Relaxed surfaces of Sc3HRh4Hg2 (I4/mmm)

Miller indices refer to the conventional cell with roughly a = 3.2 Å, c = 30.9 Å. A slab's termination, or an adsorbate's site, needn't be the most stable one. Unless it was free, the lattice is the bulk crystal's, which may come from another functional.

A (001) slab (1 H, 2 Hg, 4 Rh and 3 Sc atoms), relaxed in r2SCAN:
10
Lattice="3.2254 0 0 0 3.2254 0 0 0 27.9948" pbc="T T F"
Hg 0 0 7.47
Rh 1.613 1.613 9.222
Sc 0 0 10.643
Rh 1.613 1.613 12.265
Sc 0 0 13.997
H 1.613 1.613 13.997
Rh 1.613 1.613 15.73
Sc 0 0 17.352
Rh 1.613 1.613 18.773
Hg 0 0 20.525

A (110) slab (5 H, 10 Hg, 20 Rh and 15 Sc atoms), relaxed in r2SCAN:
50
Lattice="4.5614 0 0 -2.2807 15.3435 0 0 0 24.0228" pbc="T T F"
H 2.281 0 6.606
Hg 0.002 6.444 7.223
Hg 2.279 8.899 7.223
Sc 0 0 7.34
Sc -0.001 3.327 7.414
Sc 2.281 12.017 7.414
Rh 2.281 1.554 7.568
Rh 0 13.789 7.568
Rh 2.281 4.725 7.707
Rh 0 10.619 7.707
H 0 0 9.661
Sc 2.281 0 9.669
Rh -0.001 1.719 9.713
Sc 2.28 3.299 9.75
Rh -0.001 4.706 9.725
Hg 2.279 6.586 9.74
Hg 0.002 8.757 9.74
Rh 2.282 10.637 9.725
Sc 0.001 12.045 9.75
Rh 2.281 13.625 9.713
Sc 0 0 12.011
H 2.281 0 12.011
Rh 2.28 1.714 12.011
Sc -0.001 3.342 12.011
Rh 2.279 4.744 12.011
Hg -0.002 6.505 12.011
Hg 2.283 8.839 12.011
Rh 0.002 10.599 12.011
Sc 2.282 12.002 12.011
Rh 0.001 13.629 12.011
Rh -0.001 1.719 14.309
Sc 2.28 3.299 14.273
Rh -0.001 4.706 14.297
Hg 2.279 6.586 14.283
Hg 0.002 8.757 14.283
Rh 2.282 10.637 14.297
Sc 0.001 12.045 14.273
Rh 2.281 13.625 14.309
H 0 0 14.362
Sc 2.281 0 14.354
Rh 2.281 4.725 16.316
Rh 0 10.619 16.316
Rh 2.281 1.554 16.455
Rh 0 13.789 16.455
Sc -0.001 3.327 16.609
Sc 2.281 12.017 16.609
Sc 0 0 16.683
Hg 0.002 6.444 16.8
Hg 2.279 8.899 16.8
H 2.281 0 17.417

A (114) slab (5 H, 10 Hg, 20 Rh and 15 Sc atoms), relaxed in r2SCAN with the first 22 atoms held:
50
Lattice="4.5614 0 0 2.2807 16.0072 0 0 0 27.3761" pbc="T T F"
H 2.281 12.758 11.502
Sc 4.561 12.758 11.502
Hg 2.281 5.832 11.822
Rh 2.281 14.416 11.995
Rh 4.561 7.527 12.326
Sc 4.561 15.985 12.461
Sc 2.281 8.88 12.729
Rh 4.561 1.331 12.864
Rh 4.561 10.449 13.195
Hg 2.281 3.026 13.368
Sc 2.281 12.108 13.688
H 4.561 12.108 13.688
Hg 4.561 5.182 14.008
Rh 4.561 13.766 14.181
Rh 2.281 6.878 14.513
Sc 2.281 15.335 14.647
Sc 4.561 8.23 14.915
Rh 2.281 0.681 15.05
Rh 2.281 9.799 15.381
Hg 4.561 2.377 15.554
H 2.281 11.458 15.874
Sc 4.561 11.458 15.874
Hg 2.281 7.461 7.388
Rh 4.561 8.878 8.258
Sc 2.281 10.321 8.406
H 4.561 13.66 8.527
Rh 4.561 11.907 9.025
Sc 2.281 13.46 9.26
Hg 4.561 6.423 9.624
Rh 4.561 14.861 9.903
Sc 4.561 0.573 10.234
Rh 2.281 8.238 10.21
Hg 4.561 3.589 10.558
Sc 4.561 9.59 10.611
Rh 2.281 1.865 10.845
Rh 2.281 11.108 11.032
Rh 2.281 13.107 16.344
Rh 4.561 6.344 16.531
Hg 2.281 4.62 16.818
Sc 4.561 14.626 16.765
Sc 2.281 7.635 17.142
Rh 2.281 15.977 17.166
Rh 4.561 9.355 17.473
Hg 2.281 1.786 17.752
Sc 2.281 10.756 18.116
Rh 4.561 12.309 18.351
H 4.561 10.555 18.849
Sc 2.281 13.895 18.97
Rh 4.561 15.338 19.118
Hg 4.561 0.748 19.989

A (114) slab (8 H, 16 Hg, 32 Rh and 24 Sc atoms), relaxed in r2SCAN with the first 20 atoms held:
80
Lattice="4.5614 0 0 2.2807 16.0072 0 0 0 33.9345" pbc="T T F"
Sc 4.561 8.23 14.915
Rh 2.281 0.681 15.05
Rh 2.281 9.799 15.381
Hg 4.561 2.377 15.554
H 2.281 11.458 15.874
Sc 4.561 11.458 15.874
Hg 2.281 4.532 16.195
Rh 2.281 13.116 16.367
Rh 4.561 6.228 16.699
Sc 4.561 14.685 16.834
Sc 2.281 7.581 17.101
Rh 4.561 0.031 17.236
Rh 4.561 9.149 17.567
Hg 2.281 1.727 17.74
Sc 2.281 10.808 18.06
H 4.561 10.808 18.06
Hg 4.561 3.882 18.381
Rh 4.561 12.466 18.553
Rh 2.281 5.578 18.885
Sc 2.281 14.035 19.02
Hg 2.281 7.487 7.431
Rh 4.561 8.904 8.301
Sc 2.281 10.341 8.441
H 4.561 13.684 8.53
Rh 4.561 11.93 9.031
Sc 2.281 13.492 9.234
Hg 4.561 6.453 9.616
Rh 4.561 14.899 9.897
Sc 4.561 0.61 10.235
Rh 2.281 8.259 10.259
Hg 4.561 3.607 10.52
Sc 4.561 9.626 10.654
Rh 2.281 1.906 10.88
Rh 2.281 11.149 11.059
H 2.281 12.831 11.434
Sc 4.561 12.822 11.471
Hg 2.281 5.746 11.69
Rh 2.281 14.455 12.002
Rh 4.561 7.526 12.34
Sc 4.561 15.971 12.472
Rh 4.561 1.335 12.825
Sc 2.281 8.893 12.768
Hg 2.281 3.106 13.346
Rh 4.561 10.464 13.267
Sc 2.281 12.146 13.683
H 4.561 12.138 13.693
Hg 4.561 5.157 13.953
Rh 4.561 13.779 14.218
Rh 2.281 6.853 14.476
Sc 2.281 15.359 14.642
Sc 4.561 6.907 19.292
Rh 4.561 15.413 19.459
Rh 2.281 8.487 19.716
Hg 4.561 1.101 19.982
H 2.281 10.128 20.241
Sc 4.561 10.12 20.251
Hg 2.281 3.153 20.588
Rh 2.281 11.802 20.668
Rh 4.561 4.924 21.11
Sc 4.561 13.373 21.166
Sc 2.281 6.295 21.463
Rh 2.281 14.74 21.594
Rh 4.561 7.811 21.933
Hg 2.281 0.513 22.245
Sc 2.281 9.444 22.464
H 4.561 9.435 22.5
Rh 4.561 11.117 22.876
Rh 2.281 4.353 23.055
Sc 2.281 12.64 23.28
Hg 4.561 2.652 23.415
Sc 4.561 5.648 23.7
Rh 4.561 14.006 23.675
Rh 2.281 7.366 24.037
Hg 2.281 15.813 24.319
Sc 4.561 8.774 24.701
Rh 2.281 10.336 24.903
H 2.281 8.582 25.404
Sc 4.561 11.925 25.494
Rh 2.281 13.361 25.633
Hg 4.561 14.779 26.504

A (112) slab (5 H, 10 Hg, 20 Rh and 15 Sc atoms), relaxed in r2SCAN:
50
Lattice="4.5614 0 0 0 15.5121 0 0 0 25.849" pbc="T T F"
Hg 0 8.378 7.632
H 2.281 14.819 7.553
Sc 0 11.473 8
Rh 2.281 10.078 8.127
Rh 2.281 13.171 8.335
Sc 0 14.73 8.279
Hg 0 5.496 8.646
Rh 2.281 0.73 8.698
Sc 0 2.465 8.755
Rh 2.281 3.835 9.172
Hg 2.281 7.874 9.808
Rh 0 9.795 10.164
Sc 2.281 11.193 10.326
Rh 0 12.759 10.466
H 0 14.474 10.563
Sc 2.281 14.468 10.607
Rh 0 0.654 10.849
Sc 2.281 2.229 11.074
Rh 0 3.631 11.211
Hg 2.281 5.443 11.431
Hg 0 7.678 12.111
Rh 2.281 9.42 12.336
Sc 0 10.839 12.555
Rh 2.281 12.465 12.741
Sc 0 14.171 12.924
H 2.281 14.171 12.924
Rh 2.281 0.365 13.108
Sc 0 1.99 13.294
Rh 2.281 3.41 13.513
Hg 0 5.152 13.738
Hg 2.281 7.387 14.418
Rh 0 9.199 14.638
Sc 2.281 10.601 14.775
Rh 0 12.176 15
Sc 2.281 13.874 15.242
H 0 13.867 15.286
Rh 0 0.07 15.383
Sc 2.281 1.636 15.523
Rh 0 3.034 15.685
Hg 2.281 4.955 16.041
Rh 2.281 8.994 16.677
Sc 0 10.365 17.094
Hg 0 7.333 17.203
Rh 2.281 12.1 17.151
Rh 2.281 15.171 17.514
Sc 0 13.611 17.57
Rh 2.281 2.751 17.722
Sc 0 1.356 17.849
Hg 0 4.451 18.217
H 2.281 13.522 18.296

A (105) slab (8 H, 16 Hg, 32 Rh and 24 Sc atoms), relaxed in r2SCAN:
80
Lattice="6.4508 0 0 -1.6127 17.3333 0 0 0 26.3205" pbc="T T F"
Hg 3.216 5.552 6.4
Hg -0.017 5.421 6.588
Sc 4.834 17.316 7.663
H 0.395 17.087 8.275
H 2.822 17.086 8.279
Rh -0.026 15.32 8.466
Rh 3.249 15.32 8.465
Rh 1.744 4.948 8.581
Rh 4.679 4.95 8.592
Sc 1.614 13.078 8.728
Sc 4.84 13.062 8.712
Sc 3.216 2.859 8.844
Sc -0.011 3.132 9.03
Rh 0.016 11.127 9.484
Rh 3.216 11.123 9.485
Rh 1.55 0.845 9.625
Rh 4.889 0.846 9.626
Hg 1.618 8.777 9.797
Hg 4.842 8.797 9.761
Sc 1.61 16.077 10.288
Hg -0.005 6.057 10.425
Sc 4.836 15.939 10.435
Hg 3.195 6.046 10.656
Rh 0.003 13.617 10.925
Rh 3.225 13.617 10.925
Rh 1.673 3.493 11.067
Rh 4.761 3.496 11.068
Sc 4.841 11.376 11.541
Sc 1.618 11.381 11.552
H 0.02 15.121 11.793
H 3.205 15.12 11.794
Sc 3.219 1.534 11.883
Sc -0.007 1.555 11.893
Rh 0.009 9.355 12.346
Rh 3.231 9.333 12.351
Rh 0.005 16.646 12.619
Rh 3.213 16.649 12.619
Hg 4.875 7.059 12.904
Hg 1.604 7.045 13.033
Sc 1.612 14.35 13.123
Sc 4.839 14.315 13.198
Hg 0.009 4.286 13.288
Hg 3.189 4.272 13.416
Rh -0.005 12.018 13.701
Rh 3.238 12.016 13.701
Rh 1.604 1.976 13.974
Rh 4.832 1.998 13.969
Sc 1.619 9.776 14.427
Sc 4.844 9.797 14.437
H -0.02 13.544 14.528
H 3.246 13.544 14.526
Sc 1.61 17.289 14.779
Sc 4.833 17.284 14.769
Rh -0.06 7.838 15.254
Rh 3.302 7.836 15.253
Rh -0.003 15.048 15.396
Rh 3.226 15.048 15.395
Hg 4.868 5.285 15.665
Hg 1.617 5.275 15.895
Sc 1.615 12.726 15.886
Sc 4.84 12.588 16.033
Hg -0.006 2.555 16.524
Hg 3.222 2.535 16.56
Rh 0.063 10.487 16.696
Rh 3.174 10.485 16.694
Rh 1.596 0.205 16.837
Rh 4.847 0.208 16.836
Sc 1.623 8.2 17.29
Sc 4.847 8.472 17.477
Sc 1.611 15.603 17.609
Sc 4.837 15.587 17.592
Rh -0.131 6.384 17.739
Rh 3.384 6.382 17.729
Rh 0.026 13.344 17.855
Rh 3.202 13.345 17.856
H -0.395 11.578 18.046
H 3.629 11.579 18.042
Sc 1.617 11.348 18.658
Hg 1.63 5.91 19.733
Hg 4.847 5.78 19.921

A (111) slab (9 H, 18 Hg, 36 Rh and 27 Sc atoms), relaxed in r2SCAN with the first 32 atoms held:
90
Lattice="4.5614 0 0 -2.2807 30.7717 0 0 0 24.9683" pbc="T T F"
Hg 0 6.191 10.695
Hg 2.281 8.434 10.862
Rh 0 10.198 10.993
Sc 2.281 11.606 11.097
Rh 0 13.238 11.219
H 0 14.963 11.347
Sc 2.281 14.963 11.347
Rh 0 16.689 11.475
Sc 2.281 18.321 11.596
Rh 0 19.728 11.701
Hg 2.281 21.493 11.832
Hg 0 23.735 11.999
Rh 2.281 25.499 12.13
Sc 0 26.907 12.235
Rh 2.281 28.539 12.356
Sc 0 30.265 12.484
H 2.281 30.265 12.484
Rh 0 1.218 12.612
Sc 2.281 2.851 12.734
Rh 0 4.258 12.838
Hg 2.281 6.022 12.969
Hg 0 8.265 13.136
Rh 2.281 10.029 13.267
Sc 0 11.437 13.372
Rh 2.281 13.069 13.493
Sc 0 14.794 13.621
H 2.281 14.794 13.621
Rh 2.281 16.52 13.75
Sc 0 18.152 13.871
Rh 2.281 19.559 13.976
Hg 0 21.324 14.107
Hg 2.281 23.566 14.273
H 2.281 30.651 7.102
Hg 0 24.21 7.483
Sc 0 27.327 7.701
Sc 0 30.613 7.831
Rh 2.281 25.908 7.897
Rh 2.281 29.039 7.953
Sc 2.281 3.138 8.138
Rh 0 1.367 8.171
Hg 2.281 6.257 8.178
H 2.281 15.187 8.262
Hg 0 8.71 8.359
Rh 0 4.497 8.524
Sc 0 11.819 8.805
Rh 2.281 10.415 8.93
Sc 0 15.12 9.015
Hg 0 21.416 8.981
Rh 2.281 13.569 9.106
Rh 2.281 16.656 9.338
Sc 0 18.405 9.303
Rh 2.281 19.829 9.624
Hg 2.281 23.735 9.693
Rh 0 25.728 9.932
Sc 2.281 27.144 10.018
Rh 0 28.725 10.082
H 0 30.447 10.131
Sc 2.281 30.446 10.159
Rh 2.281 1.381 10.328
Sc 0 2.95 10.476
Rh 2.281 4.358 10.542
Rh 0 25.4 14.426
Sc 2.281 26.807 14.492
Rh 0 28.376 14.641
H 0 30.082 14.838
Sc 2.281 30.083 14.809
Rh 2.281 1.032 14.886
Sc 0 2.613 14.95
Rh 2.281 4.03 15.036
Hg 0 6.022 15.275
Rh 0 9.928 15.344
Rh 0 13.102 15.63
Sc 2.281 11.353 15.665
Rh 0 16.189 15.863
Hg 2.281 8.341 15.987
Sc 2.281 14.637 15.954
Rh 0 19.342 16.039
Sc 2.281 17.938 16.163
Rh 2.281 25.261 16.444
Hg 2.281 21.048 16.609
H 0 14.571 16.707
Hg 0 23.501 16.79
Sc 0 26.62 16.831
Rh 2.281 28.39 16.798
Rh 0 0.718 17.015
Rh 0 3.85 17.071
Sc 0 29.916 17.138
Sc 2.281 2.431 17.267
Hg 2.281 5.547 17.485
H 2.281 29.878 17.867

A (116) slab (5 H, 10 Hg, 20 Rh and 15 Sc atoms), relaxed in r2SCAN with the first 24 atoms held:
50
Lattice="4.5614 0 0 0 16.7999 0 0 0 28.5651" pbc="T T F"
Rh 2.281 15.591 12.063
H 0 10.298 12.2
Sc 2.281 10.298 12.2
Rh 2.281 5.005 12.336
Hg 0 0.407 12.783
Sc 0 6.294 12.911
Rh 0 11.878 12.904
Rh 2.281 7.789 13.578
Sc 2.281 13.373 13.571
Hg 2.281 2.46 13.699
Rh 0 14.662 14.146
Sc 0 9.369 14.283
H 2.281 9.369 14.283
Rh 0 4.076 14.419
Hg 2.281 16.278 14.866
Sc 2.281 5.365 14.994
Rh 2.281 10.949 14.987
Rh 0 6.86 15.661
Sc 0 12.444 15.654
Hg 0 1.532 15.782
Rh 2.281 13.733 16.229
H 0 8.44 16.366
Sc 2.281 8.44 16.366
Rh 2.281 3.147 16.502
Hg 0 5.722 7.387
Rh 2.281 7.027 8.45
Sc 0 8.369 8.83
H 2.281 11.628 9.382
Hg 2.281 4.415 9.503
Rh 2.281 9.844 9.651
Sc 0 11.362 10.094
Rh 0 5.996 10.334
Sc 2.281 7.293 10.895
Rh 2.281 12.659 10.91
Sc 0 14.359 11.438
Rh 0 8.73 11.526
Hg 0 3.369 11.575
Rh 0 10.008 17.039
Hg 0 15.369 16.99
Sc 0 4.379 17.127
Rh 2.281 6.079 17.656
Sc 2.281 11.445 17.67
Rh 0 12.742 18.231
Sc 0 7.377 18.471
Rh 2.281 8.894 18.914
Hg 2.281 14.323 19.062
H 2.281 7.11 19.183
Sc 0 10.369 19.735
Rh 2.281 11.711 20.115
Hg 0 13.017 21.178

A (107) slab (8 H, 16 Hg, 32 Rh and 24 Sc atoms), relaxed in r2SCAN with the first 30 atoms held:
80
Lattice="6.4508 0 0 -1.6127 19.049 0 0 0 25.292" pbc="T T F"
Rh 0 10.421 11.113
Rh 3.225 10.421 11.113
Hg 0 5.274 11.33
Hg 3.225 5.274 11.33
H 0 16.182 11.347
H 3.225 16.182 11.347
Hg 1.613 8.041 11.364
Hg 4.838 8.041 11.364
Rh 1.613 2.893 11.581
Rh 4.838 2.893 11.581
Sc 0 0.801 12.043
Sc 3.225 0.801 12.043
Rh 0 17.575 12.372
Rh 3.225 17.575 12.372
Sc 1.613 15.226 12.646
Sc 4.838 15.226 12.646
Rh 0 12.877 12.92
Rh 3.225 12.877 12.92
Sc 1.613 10.603 13.249
Sc 4.838 10.603 13.249
Rh 0 8.51 13.711
Rh 3.225 8.51 13.711
Hg 0 3.362 13.928
Hg 3.225 3.362 13.928
H 0 14.27 13.945
H 3.225 14.27 13.945
Hg 1.613 6.129 13.962
Hg 4.838 6.129 13.962
Rh 1.613 0.982 14.179
Rh 4.838 0.982 14.179
Hg 3.225 5.593 7.224
Hg 0 5.532 7.29
Sc 4.836 18.913 7.579
Sc 1.613 14.593 8.043
Sc 4.838 14.588 8.03
Rh -0.02 16.857 8.085
Rh 3.244 16.856 8.085
H 0.394 18.642 8.187
H 2.828 18.642 8.192
Rh 0.009 12.581 8.557
Rh 3.217 12.58 8.557
Hg 1.613 10.21 8.686
Hg 4.838 10.225 8.681
Rh 1.667 4.607 9.203
Rh 4.783 4.605 9.201
Sc 3.225 2.582 9.274
Sc 0 2.715 9.42
Rh 1.564 0.451 9.695
Rh 4.885 0.452 9.696
Sc 1.612 17.332 10.012
Sc 4.838 17.182 10.114
Rh 0.009 14.828 10.307
Rh 3.217 14.828 10.307
Sc 1.613 12.565 10.659
Sc 4.838 12.569 10.652
Sc 1.613 17.883 14.64
Sc 4.838 17.887 14.632
Rh -0.009 15.624 14.985
Rh 3.234 15.624 14.985
Sc 1.613 13.27 15.178
Sc 4.839 13.121 15.28
Rh 0.048 10.952 15.597
Rh 3.178 10.951 15.596
Sc 1.612 8.688 15.872
Sc 4.839 8.821 16.017
Rh -0.054 6.796 16.089
Rh 3.28 6.798 16.091
Hg 0 1.194 16.606
Hg 3.225 1.178 16.611
Rh -0.009 17.872 16.735
Rh 3.234 17.872 16.735
H -0.394 11.811 17.105
H 3.623 11.811 17.1
Rh 0.02 13.595 17.207
Rh 3.207 13.596 17.207
Sc 4.838 15.859 17.249
Sc 1.613 15.864 17.262
Sc 1.615 11.539 17.713
Hg 1.612 5.871 18.002
Hg 4.839 5.81 18.068
